Relaxed structures from a DFT study of interstitial H in amorphous In-Ga-Zn oxide (In:Ga:Zn = 1:4:1)

They can include metastable forms and reference structures, such as a clean host or a free molecule. Learned potentials proposed many of the starting structures, and made any amorphous part.

A periodic cell (Ga48HIn12O102Zn12, charge +1), relaxed in r2SCAN:
175
Lattice="12.8658 0 0 0 12.8658 0 0 0 12.8658" pbc="T T T"
O 10.297 1.505 0.131
O 4.681 6.323 0.057
O 7.382 1.874 0.447
O 12.523 3.521 0.41
Ga 9.716 6.706 0.369
Ga 8.735 0.597 0.625
O 1.728 6.828 0.568
In 6.564 7.118 0.617
Zn 7.995 9.985 0.616
O 4.188 0.504 0.692
Ga 7.962 3.852 0.749
Zn 4.627 4.513 0.788
O 9.625 4.803 0.848
O 11.494 6.967 0.815
Ga 4.135 11.346 0.784
O 0.226 9.221 0.964
Zn 12.075 5.179 1.24
O 2.243 11.691 1.182
Ga 5.687 1.537 1.252
Ga 11.551 2.209 1.31
In 2.056 0.96 1.363
O 6.414 9.049 1.398
O 6.688 5.165 1.489
O 12.849 0.981 1.838
O 3.045 4.455 1.938
Ga 1.953 5.907 2.129
O 9.293 9.994 2.05
O 5.313 3.048 2.23
O 9.106 6.948 2.213
O 9.249 0.304 2.396
O 8.136 3.349 2.634
Ga 12.581 9.57 2.631
O 4.444 10.818 2.584
O 11.831 11.321 2.623
O 6.352 0.496 2.695
Ga 9.99 11.522 2.733
O 10.97 3.064 2.818
O 0.36 5.325 2.776
Ga 5.659 9.42 3
O 2.482 1.972 3.09
In 9.499 4.979 3.054
O 2.903 7.206 3.112
Ga 9.614 8.448 3.054
Zn 2.575 10.955 3.13
Ga 3.777 3.341 3.301
Ga 6.517 4.289 3.302
Ga 12.837 12.706 3.283
O 1.276 9.679 3.583
O 11.287 8.807 3.69
In 8.072 1.52 3.805
O 5.694 7.737 3.818
O 4.833 4.819 4.02
O 1.637 12.474 3.994
Ga 4.304 6.52 4.093
O 6.507 10.647 4.144
Ga 5.702 12.318 4.056
O 7.627 5.531 4.296
Ga 11.304 2.27 4.442
Ga 2.075 8.248 4.508
O 8.386 8.618 4.463
O 9.511 11.426 4.536
O 11.758 0.451 4.625
O 10.662 5.642 4.574
Ga 2.802 0.969 4.697
O 4.224 2.198 4.794
In 12.787 5.43 4.829
O 0.451 7.461 4.789
O 6.892 3.069 4.904
Ga 7.266 7.217 5.002
Ga 8.08 10.35 5.02
O 4.099 12.374 5.04
O 9.635 2.063 5.178
O 3.401 9.412 5.24
O 6.836 0.404 5.32
O 12.536 3.28 5.294
Ga 12.062 8.718 5.485
Ga 10.957 11.904 5.625
O 3.408 6.909 5.677
H 1.384 11.628 5.658
Ga 5.742 1.941 5.778
O 12.208 10.604 5.803
O 1.776 4.856 5.898
Zn 7.71 4.431 6.073
O 1.974 1.569 6.336
Ga 3.617 11.039 6.25
Ga 1.113 3.238 6.413
Ga 10.23 6.006 6.371
O 6.153 7.596 6.467
O 10.689 8.03 6.5
Ga 4.453 8.328 6.521
O 1.779 11.448 6.541
O 8.484 6.742 6.565
O 8.145 10.547 6.815
O 12.001 5.752 6.916
Ga 9.743 2.513 7.002
O 9.433 4.318 6.961
O 0.5 8.621 7.015
Zn 8.114 12.671 6.99
O 10.216 12.559 7.133
Ga 2.723 5.948 7.21
Zn 9.156 8.791 7.239
O 4.867 10.078 7.174
O 5.151 2.127 7.498
O 6.445 4.966 7.453
Ga 0.518 10.366 7.529
O 8.238 1.676 7.636
Ga 7.145 6.7 7.904
Ga 12.717 7.132 7.889
Ga 2.151 0.859 8.041
O 11.242 2.001 7.962
O 3.529 4.424 8.009
O 3.8 7.505 8.065
O 6.535 12.402 8.134
O 3.588 12.472 8.154
O 0.866 3.334 8.264
Ga 5.336 3.898 8.408
In 6.547 10.337 8.377
Ga 11.486 12.856 8.456
O 1.429 6.367 8.559
O 7.715 8.573 8.552
O 12.034 10.942 8.623
O 0.552 0.321 8.735
Ga 5.208 0.663 8.669
O 1.939 10.017 8.894
Ga 12.026 3.282 9.01
Ga 2.441 3.629 9.247
O 11.694 7.732 9.325
Ga 3.022 8.535 9.342
Ga 7.98 1.699 9.443
O 3.022 1.872 9.442
O 11.082 4.745 9.557
O 7.724 6.298 9.623
Ga 3.122 11.306 9.581
O 6.352 2.567 9.662
O 4.303 9.911 9.898
O 9.269 2.798 10.13
O 5.056 4.733 10.135
O 10.946 0.084 10.234
In 8.946 4.804 10.287
In 11.905 9.722 10.338
O 5.201 0.166 10.486
O 8.127 0.214 10.493
Ga 11.491 6.302 10.451
O 6.912 10.414 10.487
Zn 1.633 6.189 10.554
In 8.252 8.263 10.605
O 12.453 2.378 10.658
O 9.836 9.799 10.684
In 0.393 0.238 10.844
Zn 4.936 6.477 10.849
O 3.14 7.378 10.777
O 1.977 4.235 10.903
Zn 9.53 11.678 10.872
O 2.45 12.198 11.027
Zn 10.54 1.788 11.112
Ga 6.002 3.556 11.193
O 9.86 6.465 11.309
O 0.636 8.736 11.329
Ga 6.739 12.121 11.264
O 6.06 8.012 11.385
In 3.662 1.192 11.471
Ga 5.283 9.695 11.473
O 0.011 6.045 11.573
O 12.648 11.355 11.672
Ga 0.741 3.276 11.848
O 7.513 4.336 11.866
O 1.675 1.644 12.257
O 4.835 2.819 12.4
In 1.41 10.397 12.514
O 5.628 11.227 12.549
O 8.389 8.027 12.741
O 3.554 9.673 12.684
O 8.336 11.817 12.693
Ga 0.153 7.614 12.796
Zn 3.289 7.721 12.799

A periodic cell (Ga48HIn12O102Zn12, charge +1), relaxed in HSE06:
175
Lattice="12.8658 0 0 0 12.8658 0 0 0 12.8658" pbc="T T T"
O 10.304 1.483 0.141
O 4.683 6.338 0.061
O 12.519 3.512 0.399
Ga 9.724 6.699 0.379
O 7.384 1.878 0.469
Ga 8.73 0.595 0.631
O 1.723 6.853 0.597
In 6.561 7.125 0.604
Zn 8.011 9.977 0.62
O 4.202 0.503 0.675
Ga 7.95 3.861 0.761
Zn 4.616 4.517 0.784
O 11.501 6.949 0.816
Ga 4.134 11.338 0.765
O 9.608 4.808 0.87
O 0.202 9.232 0.97
O 2.247 11.7 1.168
In 2.067 0.954 1.35
Ga 5.687 1.534 1.26
Ga 11.559 2.199 1.308
Zn 12.096 5.169 1.252
O 6.431 9.037 1.406
O 6.687 5.183 1.49
O 0.002 0.983 1.838
O 3.042 4.455 1.942
Ga 1.959 5.909 2.14
O 9.303 10.001 2.058
O 5.316 3.055 2.219
O 9.126 6.962 2.219
O 9.222 0.299 2.405
O 8.13 3.367 2.648
Ga 12.576 9.583 2.639
O 4.435 10.788 2.555
O 11.828 11.333 2.633
O 6.344 0.514 2.714
Ga 9.989 11.532 2.74
O 10.968 3.043 2.812
O 0.373 5.323 2.79
Ga 5.662 9.424 2.995
O 2.518 1.945 3.07
In 9.48 5.002 3.055
O 2.903 7.194 3.134
Ga 9.618 8.459 3.064
Zn 2.571 10.962 3.109
Ga 3.786 3.334 3.291
Ga 6.514 4.303 3.299
Ga 12.841 12.717 3.283
O 1.282 9.675 3.567
O 11.292 8.812 3.696
In 8.066 1.54 3.807
O 5.682 7.755 3.838
O 4.83 4.821 4.002
O 1.637 12.474 3.994
Ga 4.308 6.521 4.11
O 6.51 10.662 4.13
Ga 5.718 12.335 4.077
O 7.616 5.548 4.293
Ga 11.296 2.27 4.439
Ga 2.068 8.25 4.498
O 8.377 8.626 4.461
O 9.518 11.42 4.539
O 11.76 0.452 4.621
O 10.664 5.627 4.562
Ga 2.807 0.963 4.693
O 4.222 2.196 4.796
In 12.787 5.432 4.834
O 0.455 7.462 4.801
O 6.887 3.08 4.905
Ga 7.258 7.229 5.008
Ga 8.079 10.357 5.01
O 4.1 12.358 5.029
O 9.633 2.045 5.18
O 6.837 0.426 5.324
O 12.529 3.277 5.288
O 3.39 9.384 5.256
Ga 12.06 8.714 5.494
Ga 10.965 11.905 5.621
O 3.427 6.882 5.696
H 1.389 11.618 5.659
Ga 5.739 1.958 5.78
O 12.206 10.601 5.811
O 1.763 4.847 5.907
Zn 7.702 4.447 6.072
Ga 3.615 11.017 6.233
O 1.974 1.567 6.329
Ga 1.099 3.23 6.407
Ga 10.229 6.005 6.354
O 6.158 7.598 6.482
O 10.677 8.026 6.487
Ga 4.45 8.311 6.533
O 1.784 11.427 6.534
O 8.484 6.74 6.557
O 8.141 10.538 6.803
O 9.436 4.314 6.932
O 11.994 5.761 6.902
Ga 9.742 2.514 7
O 0.479 8.617 7.027
Zn 8.123 12.677 7.005
O 10.227 12.546 7.132
Ga 2.72 5.933 7.212
Zn 9.152 8.791 7.236
O 4.864 10.07 7.17
O 5.169 2.127 7.507
O 6.449 4.975 7.466
Ga 0.514 10.36 7.529
O 8.256 1.673 7.659
Ga 7.165 6.696 7.907
Ga 12.715 7.122 7.891
Ga 2.145 0.864 8.037
O 11.229 1.998 7.971
O 3.533 4.422 8.024
O 3.779 7.51 8.071
O 6.53 12.385 8.121
O 3.578 12.476 8.151
O 0.857 3.318 8.256
Ga 5.345 3.905 8.423
In 6.553 10.327 8.352
O 1.421 6.344 8.549
Ga 11.48 12.845 8.463
Ga 5.202 0.64 8.642
O 7.716 8.572 8.559
O 12.041 10.934 8.633
O 0.547 0.315 8.723
O 1.933 10.018 8.894
Ga 12.026 3.264 9.019
Ga 2.426 3.622 9.235
O 11.704 7.719 9.333
Ga 3.021 8.547 9.344
O 3.004 1.873 9.437
Ga 7.984 1.718 9.46
O 11.097 4.73 9.575
O 7.784 6.301 9.613
Ga 3.106 11.311 9.571
O 6.374 2.611 9.66
O 4.284 9.921 9.898
O 5.073 4.757 10.138
O 10.939 0.068 10.233
O 9.273 2.803 10.161
In 8.96 4.801 10.321
In 11.898 9.72 10.339
O 5.208 0.202 10.467
O 8.114 0.222 10.495
Zn 1.629 6.182 10.541
Ga 11.501 6.292 10.46
O 6.895 10.428 10.455
In 8.263 8.249 10.6
O 12.465 2.35 10.661
O 9.836 9.786 10.684
In 0.413 0.232 10.825
O 3.123 7.389 10.775
O 1.957 4.225 10.886
Zn 4.915 6.493 10.857
Zn 9.519 11.673 10.889
O 2.456 12.229 11.002
Zn 10.545 1.767 11.119
Ga 6.004 3.573 11.192
Ga 6.722 12.126 11.234
O 9.879 6.445 11.327
O 0.608 8.751 11.348
O 6.063 8.024 11.379
Ga 5.287 9.703 11.447
In 3.669 1.202 11.46
O 0.021 6.061 11.578
O 12.67 11.365 11.656
Ga 0.746 3.256 11.848
O 7.515 4.335 11.876
O 1.694 1.646 12.262
O 4.83 2.832 12.382
In 1.389 10.393 12.531
O 5.621 11.226 12.521
O 8.386 8.003 12.729
O 3.531 9.688 12.671
O 8.34 11.818 12.692
Ga 0.148 7.617 12.806
Zn 3.279 7.731 12.794

A periodic cell (Ga48HIn12O102Zn12, charge -1), relaxed in r2SCAN:
175
Lattice="12.8658 0 0 0 12.8658 0 0 0 12.8658" pbc="T T T"
Zn 3.333 7.779 0.019
O 10.291 1.549 0.101
O 4.729 6.389 0.1
O 7.426 1.9 0.432
O 12.5 3.536 0.396
Ga 9.741 6.721 0.378
Ga 8.76 0.614 0.624
O 4.191 0.603 0.704
O 1.757 6.92 0.674
In 6.619 7.15 0.677
Zn 7.933 10.053 0.66
Ga 4.165 11.475 0.746
Ga 8.003 3.86 0.761
Zn 4.702 4.562 0.798
O 11.519 6.986 0.837
O 9.673 4.812 0.899
O 0.179 9.28 0.921
O 2.251 11.708 1.063
Ga 5.737 1.579 1.247
Ga 11.534 2.225 1.303
Zn 12.028 5.174 1.259
In 2.01 0.944 1.426
O 6.725 5.165 1.499
O 6.457 9.065 1.451
O 12.784 0.966 1.822
O 3.085 4.454 1.879
O 9.284 9.996 2.046
Ga 1.938 5.84 2.141
O 9.088 6.958 2.221
O 5.352 3.059 2.252
O 9.299 0.33 2.391
O 8.157 3.337 2.646
H 3.921 8.911 2.573
Ga 12.553 9.563 2.608
O 4.476 11.285 2.574
O 11.796 11.304 2.639
O 6.425 0.519 2.663
Ga 9.96 11.522 2.74
O 10.982 3.066 2.832
O 0.338 5.263 2.782
Ga 5.396 9.302 2.943
Zn 2.601 10.925 3.001
O 2.41 2.091 3.084
In 9.491 4.986 3.09
Ga 9.571 8.465 3.073
Ga 3.789 3.342 3.275
Ga 6.535 4.257 3.334
O 2.81 6.989 3.308
Ga 12.803 12.688 3.277
O 1.296 9.665 3.491
O 11.27 8.789 3.675
O 1.697 12.546 3.669
In 8.057 1.486 3.816
O 5.761 7.581 3.836
Ga 5.587 12.252 3.892
O 4.838 4.753 4.056
O 6.353 10.543 4.099
Ga 4.327 6.461 4.197
O 7.656 5.49 4.331
Ga 11.306 2.249 4.445
Ga 2.015 8.243 4.463
O 8.395 8.625 4.52
O 9.43 11.421 4.528
O 11.76 0.424 4.646
Ga 2.797 0.937 4.59
O 10.668 5.66 4.593
O 4.255 2.106 4.704
In 12.791 5.411 4.848
O 0.404 7.461 4.792
O 6.902 3.029 4.928
Ga 7.25 7.203 5.009
Ga 7.934 10.366 4.975
O 4.045 12.353 5.056
O 9.636 2.049 5.175
O 6.785 0.332 5.268
O 12.504 3.269 5.339
O 3.302 9.299 5.313
Ga 12.009 8.704 5.491
Ga 10.897 11.873 5.622
Ga 5.726 1.872 5.758
O 3.53 6.804 5.823
O 12.151 10.574 5.781
O 1.764 4.821 5.925
Zn 7.693 4.405 6.106
O 1.917 1.509 6.187
Ga 3.511 10.967 6.164
Ga 1.119 3.189 6.419
Ga 10.219 6.02 6.39
O 6.174 7.646 6.504
O 10.65 8.051 6.539
O 8.478 6.748 6.573
Ga 4.444 8.301 6.611
O 1.776 11.497 6.638
O 8.024 10.602 6.777
O 11.994 5.771 6.925
Ga 9.745 2.505 6.999
O 9.436 4.315 6.971
O 0.49 8.616 7.014
Zn 7.956 12.684 6.964
O 10.175 12.541 7.13
Zn 9.071 8.833 7.186
O 4.798 10.1 7.159
Ga 2.729 5.903 7.26
Ga 1.895 0.272 7.542
O 5.19 2.201 7.462
O 6.466 5.007 7.485
Ga 0.521 10.369 7.471
O 8.234 1.665 7.607
O 11.243 1.996 7.95
Ga 7.152 6.746 7.924
Ga 12.73 7.133 7.907
O 3.543 4.423 8.06
O 3.832 7.524 8.186
O 6.418 12.521 8.219
O 3.534 12.565 8.249
O 0.926 3.265 8.272
Ga 5.351 3.92 8.417
In 6.451 10.427 8.387
Ga 11.444 12.823 8.442
O 7.663 8.648 8.547
O 1.433 6.359 8.571
O 12.037 10.925 8.589
O 0.489 0.364 8.682
Ga 5.04 0.843 8.785
Ga 12.08 3.239 9.004
O 1.912 10.018 8.987
Ga 2.511 3.486 9.254
Ga 7.96 1.682 9.411
O 11.726 7.704 9.361
Ga 3.03 8.575 9.42
O 3.484 1.999 9.619
O 11.17 4.714 9.581
O 7.849 6.366 9.607
Ga 3.116 11.344 9.602
O 6.368 2.592 9.667
O 4.336 9.97 9.909
O 9.273 2.803 10.058
O 5.165 4.821 10.143
O 10.935 0.077 10.22
In 8.999 4.814 10.271
In 11.929 9.713 10.31
O 8.16 0.249 10.523
Zn 1.697 6.147 10.546
Ga 11.564 6.268 10.495
O 6.936 10.456 10.49
O 5.212 0.179 10.586
In 8.231 8.338 10.595
O 12.469 2.338 10.662
O 9.858 9.802 10.661
In 0.418 0.245 10.809
O 1.959 4.19 10.864
Zn 4.951 6.536 10.883
O 3.141 7.402 10.851
Zn 9.541 11.675 10.896
O 2.43 12.225 11.047
Zn 10.517 1.785 11.071
Ga 6.055 3.603 11.192
Ga 6.742 12.165 11.247
O 0.656 8.737 11.33
O 9.944 6.394 11.356
O 6.086 8.064 11.387
Ga 5.299 9.74 11.503
In 3.694 1.274 11.558
O 0.092 6.051 11.618
O 12.64 11.36 11.615
Ga 0.743 3.263 11.861
O 7.593 4.347 11.866
O 1.67 1.655 12.304
O 4.93 2.905 12.452
In 1.421 10.42 12.457
O 5.706 11.256 12.596
O 8.42 8.021 12.723
O 3.61 9.727 12.668
O 8.401 11.827 12.707
Ga 0.185 7.633 12.817

A periodic cell (Ga48HIn12O102Zn12, charge -1), relaxed in HSE06:
175
Lattice="12.8658 0 0 0 12.8658 0 0 0 12.8658" pbc="T T T"
Zn 3.336 7.802 0.011
O 10.293 1.567 0.114
O 4.738 6.407 0.087
O 12.498 3.544 0.381
Ga 9.754 6.708 0.396
O 7.435 1.895 0.463
Ga 8.776 0.609 0.633
O 4.222 0.605 0.664
O 1.765 6.965 0.707
In 6.62 7.152 0.657
Zn 7.98 10.033 0.673
Ga 4.2 11.485 0.716
Ga 7.997 3.859 0.772
Zn 4.702 4.572 0.795
O 11.534 6.987 0.831
O 9.659 4.812 0.918
O 0.171 9.309 0.924
O 2.275 11.72 1.034
Ga 5.748 1.569 1.258
Ga 11.539 2.238 1.304
Zn 12.07 5.188 1.26
In 2.013 0.934 1.407
O 6.465 9.057 1.438
O 6.725 5.179 1.494
O 12.792 0.977 1.808
O 3.092 4.472 1.884
O 9.284 9.975 2.1
O 5.359 3.061 2.238
Ga 1.957 5.862 2.152
O 9.126 6.96 2.24
O 9.285 0.345 2.418
O 4.496 11.294 2.542
H 3.932 8.927 2.606
Ga 12.552 9.587 2.612
O 11.783 11.318 2.644
O 6.418 0.533 2.69
O 8.153 3.352 2.66
Ga 9.943 11.531 2.728
O 10.984 3.059 2.836
O 0.363 5.28 2.793
Ga 5.423 9.296 2.939
O 2.449 2.068 3.044
Zn 2.612 10.944 2.965
In 9.485 4.993 3.092
Ga 9.596 8.454 3.111
Ga 3.8 3.34 3.257
Ga 6.538 4.268 3.329
O 2.826 6.995 3.331
Ga 12.794 12.706 3.261
O 1.31 9.676 3.467
O 1.687 12.552 3.644
O 11.298 8.784 3.686
In 8.05 1.497 3.821
O 5.765 7.589 3.858
Ga 5.584 12.244 3.889
O 4.842 4.755 4.032
O 6.366 10.547 4.086
Ga 4.339 6.46 4.214
O 7.651 5.498 4.332
Ga 2.01 8.261 4.441
Ga 11.289 2.25 4.45
O 8.4 8.622 4.542
O 9.437 11.417 4.525
O 11.763 0.43 4.639
Ga 2.793 0.931 4.567
O 10.674 5.646 4.586
O 4.237 2.111 4.705
In 12.793 5.419 4.85
O 0.422 7.465 4.818
O 6.896 3.032 4.925
Ga 7.25 7.205 5.025
Ga 7.946 10.368 4.963
O 4.028 12.33 5.031
O 9.626 2.03 5.187
O 6.768 0.341 5.278
O 12.494 3.273 5.327
O 3.288 9.268 5.343
Ga 12.016 8.702 5.509
Ga 10.904 11.873 5.607
Ga 5.714 1.884 5.742
O 12.144 10.569 5.797
O 1.752 4.811 5.926
O 3.582 6.761 5.853
Zn 7.689 4.412 6.104
O 1.895 1.498 6.156
Ga 3.499 10.949 6.156
Ga 1.102 3.179 6.403
Ga 10.22 6.006 6.378
O 6.185 7.646 6.528
O 10.645 8.039 6.527
O 8.483 6.731 6.57
Ga 4.446 8.284 6.627
O 1.763 11.473 6.625
O 8.012 10.601 6.765
O 9.438 4.299 6.949
O 11.988 5.772 6.918
Ga 9.732 2.493 7.01
O 0.465 8.611 7.042
Zn 7.929 12.691 6.971
O 4.796 10.098 7.15
O 10.175 12.525 7.114
Zn 9.073 8.826 7.181
Ga 2.72 5.888 7.253
Ga 1.853 0.254 7.501
O 5.197 2.211 7.452
O 6.478 5.004 7.501
Ga 0.515 10.36 7.492
O 8.247 1.642 7.658
Ga 7.178 6.732 7.931
Ga 12.724 7.117 7.915
O 11.223 1.987 7.963
O 3.543 4.426 8.07
O 3.801 7.547 8.195
O 3.495 12.579 8.219
O 0.915 3.236 8.255
In 6.462 10.405 8.342
O 6.409 12.512 8.26
Ga 5.349 3.926 8.422
Ga 11.407 12.791 8.447
O 7.675 8.636 8.548
O 0.455 0.339 8.649
O 1.423 6.327 8.558
O 12.027 10.904 8.609
Ga 4.995 0.848 8.741
Ga 12.08 3.212 9.007
O 1.915 10.043 8.983
Ga 2.489 3.486 9.234
O 11.738 7.681 9.381
Ga 3.03 8.61 9.427
Ga 7.949 1.681 9.454
O 3.471 2.017 9.609
O 11.196 4.686 9.615
O 7.908 6.362 9.603
Ga 3.114 11.378 9.6
O 6.351 2.588 9.677
O 4.314 9.995 9.921
O 9.264 2.802 10.086
O 5.194 4.847 10.132
O 10.879 0.057 10.211
In 9.017 4.806 10.31
In 11.908 9.701 10.319
O 6.916 10.464 10.431
O 5.092 0.157 10.523
Zn 1.702 6.15 10.529
Ga 11.58 6.249 10.514
O 8.097 0.279 10.631
In 8.244 8.32 10.588
O 12.483 2.293 10.662
O 9.848 9.773 10.668
In 0.402 0.223 10.765
O 1.926 4.183 10.839
O 3.131 7.423 10.848
Zn 4.936 6.556 10.878
Zn 9.538 11.655 11.007
O 2.385 12.242 11.03
Zn 10.516 1.767 11.081
Ga 6.626 12.174 11.095
Ga 6.057 3.621 11.184
O 0.649 8.777 11.344
O 9.971 6.356 11.383
O 6.103 8.077 11.37
Ga 5.308 9.744 11.49
In 3.684 1.325 11.551
O 0.117 6.088 11.628
O 12.614 11.374 11.61
Ga 0.744 3.242 11.858
O 7.594 4.335 11.874
O 1.697 1.676 12.318
O 4.922 2.93 12.43
In 1.395 10.455 12.457
O 5.751 11.284 12.549
O 8.422 7.983 12.717
O 3.644 9.754 12.662
Ga 0.196 7.658 12.825
O 8.605 11.776 12.805

A periodic cell (Ga48HIn12O102Zn12, charge +1), relaxed in r2SCAN:
175
Lattice="12.8658 0 0 0 12.8658 0 0 0 12.8658" pbc="T T T"
O 4.719 6.312 0.021
O 10.25 1.658 0.112
O 8.862 11.715 0.138
O 12.52 3.592 0.388
Ga 9.746 6.69 0.368
O 7.378 1.858 0.489
Ga 8.774 0.627 0.617
O 1.762 6.861 0.563
In 6.607 7.087 0.6
Zn 8.048 9.942 0.612
O 4.223 0.482 0.723
Ga 7.978 3.823 0.741
Ga 4.204 11.325 0.744
Zn 4.667 4.514 0.783
O 9.625 4.797 0.844
O 11.524 7.006 0.791
O 0.29 9.248 0.934
O 2.292 11.641 1.082
Zn 12.13 5.242 1.24
Ga 5.701 1.526 1.301
Ga 11.522 2.301 1.285
In 2.022 0.887 1.409
O 6.42 9.019 1.359
O 6.697 5.144 1.476
O 12.775 1.009 1.73
O 3.102 4.532 1.95
Ga 1.978 5.947 2.125
O 9.222 9.915 2.146
O 9.13 6.929 2.225
O 5.327 3.042 2.272
O 9.282 0.407 2.427
O 4.413 10.752 2.538
O 11.737 11.313 2.543
O 8.146 3.349 2.647
Ga 12.542 9.585 2.568
Ga 9.878 11.536 2.585
O 6.344 0.48 2.751
O 10.989 3.134 2.834
O 0.386 5.38 2.792
O 2.454 2.07 3.03
In 9.51 4.971 3.046
Ga 5.661 9.405 2.959
Zn 2.529 10.908 3.029
O 2.911 7.245 3.123
Ga 9.624 8.404 3.119
Ga 12.732 12.722 3.147
Ga 3.778 3.379 3.301
Ga 6.527 4.291 3.297
O 1.197 9.704 3.614
O 1.622 12.556 3.635
O 11.332 8.741 3.668
In 8.048 1.511 3.823
O 5.696 7.736 3.804
O 4.85 4.826 4.051
Ga 4.304 6.525 4.103
O 6.469 10.645 4.123
Ga 5.648 12.31 4.097
O 7.626 5.54 4.3
Ga 11.272 2.312 4.45
Ga 2.052 8.26 4.489
O 8.395 8.63 4.521
O 9.448 11.47 4.459
O 11.789 0.504 4.573
Ga 2.741 0.966 4.559
O 10.653 5.66 4.58
O 4.172 2.185 4.785
In 12.776 5.422 4.843
O 6.889 3.062 4.902
O 0.48 7.443 4.895
Ga 7.255 7.227 4.996
Ga 8.049 10.38 4.998
O 3.978 12.339 4.96
O 9.627 1.993 5.218
O 3.345 9.394 5.243
O 6.727 0.405 5.389
O 12.475 3.307 5.353
H 0.187 11.03 5.424
Ga 12.072 8.723 5.463
O 12.136 10.709 5.515
Ga 10.833 12.072 5.52
O 3.419 6.896 5.694
Ga 5.687 1.988 5.772
O 1.756 4.82 5.89
Zn 7.696 4.439 6.058
O 1.856 1.487 6.17
Ga 3.498 11.019 6.203
Ga 1.102 3.195 6.413
Ga 10.202 5.979 6.376
O 6.167 7.655 6.455
O 10.695 8.153 6.51
Ga 4.451 8.348 6.517
O 8.512 6.768 6.559
O 1.7 11.463 6.64
O 8.033 10.635 6.798
O 11.961 5.814 6.921
O 9.406 4.287 6.954
O 0.467 8.746 7.021
Zn 7.919 12.671 7.031
Ga 9.714 2.479 7.051
O 4.832 10.136 7.117
O 10.205 12.483 7.132
Ga 2.651 5.974 7.189
Zn 9.131 8.857 7.227
O 6.438 5.064 7.401
O 5.229 2.316 7.501
Ga 1.873 0.274 7.551
O 8.256 1.594 7.72
Ga 0.749 10.33 7.836
Ga 7.175 6.762 7.893
Ga 12.666 7.217 7.868
O 11.234 1.969 7.961
O 3.456 4.504 8.046
O 3.81 7.55 8.067
O 3.554 12.571 8.15
O 0.911 3.26 8.263
Ga 5.248 4.059 8.294
In 6.465 10.375 8.393
O 6.46 12.517 8.408
O 1.379 6.441 8.501
O 7.695 8.614 8.528
Ga 11.438 12.784 8.462
O 12.07 10.885 8.627
O 0.477 0.335 8.699
Ga 5.047 0.93 8.806
Ga 12.07 3.215 9.007
O 2.098 10.083 9.093
Ga 2.492 3.482 9.245
O 11.657 7.722 9.338
Ga 3.174 8.589 9.403
Ga 7.972 1.526 9.53
O 3.45 1.977 9.617
O 11.123 4.673 9.578
O 7.827 6.308 9.575
Ga 3.38 11.47 9.708
O 6.282 2.179 9.86
O 4.475 9.939 9.89
O 9.227 2.743 10.098
O 5.225 4.685 10.071
O 10.867 0.053 10.222
In 8.964 4.76 10.285
Ga 11.516 6.256 10.442
In 11.862 9.695 10.37
Zn 1.658 6.172 10.457
O 6.988 10.391 10.492
O 4.894 12.744 10.489
In 8.294 8.235 10.58
O 12.475 2.321 10.67
O 9.826 9.759 10.712
In 0.379 0.221 10.825
O 8.095 0.19 10.819
O 1.946 4.21 10.84
Zn 4.987 6.412 10.843
O 3.198 7.337 10.756
Zn 10.54 1.784 11.088
Zn 9.572 11.636 11.113
Ga 6.559 12.105 11.062
O 2.364 12.184 11.078
Ga 6.025 3.44 11.172
O 9.894 6.401 11.316
O 0.667 8.758 11.293
O 6.134 7.958 11.35
O 0.065 6.083 11.542
Ga 5.394 9.647 11.523
In 3.642 1.244 11.582
O 12.578 11.355 11.663
O 7.52 4.27 11.842
Ga 0.752 3.271 11.855
O 1.669 1.659 12.315
In 1.429 10.437 12.409
O 4.856 2.845 12.457
O 3.676 9.663 12.605
O 5.796 11.225 12.594
O 8.426 7.997 12.733
Ga 0.195 7.639 12.762
Zn 3.328 7.715 12.76
